Relaxed crystal structures

Ca3MoN4 (Pmn21), relaxed in HSE06:
{"group": "Pmn2_1", "cell": {"a": 7.611, "b": 6.576, "c": 5.228}, "sites": [["Ca", "2a", 0, 0.1498, 0], ["Ca", "4b", 0.2439, 0.3271, 0.4997], ["Mo", "2a", 0, 0.8237, 0.457], ["N", "2a", 0, 0.1024, 0.5339], ["N", "2a", 0, 0.8197, 0.111], ["N", "4b", 0.2099, 0.6881, 0.5387]]}

Mg3MoN4 (Pmn21), relaxed in HSE06:
{"group": "Pmn2_1", "cell": {"a": 6.712, "b": 5.804, "c": 5.226}, "sites": [["Mg", "2a", 0, 0.1606, 0], ["Mg", "4b", 0.2475, 0.3307, 0.4992], ["Mo", "2a", 0, 0.829, 0.4903], ["N", "2a", 0, 0.1332, 0.5964], ["N", "2a", 0, 0.8261, 0.1403], ["N", "4b", 0.2293, 0.678, 0.5971]]}

Ca3CrN4 (Pmn21), relaxed in HSE06:
{"group": "Pmn2_1", "cell": {"a": 7.428, "b": 6.445, "c": 5.154}, "sites": [["Ca", "2a", 0, 0.1398, 0], ["Ca", "4b", 0.2423, 0.3259, 0.4994], ["Cr", "2a", 0, 0.8198, 0.4476], ["N", "2a", 0, 0.0855, 0.5219], ["N", "2a", 0, 0.8126, 0.123], ["N", "4b", 0.2007, 0.6929, 0.5326]]}
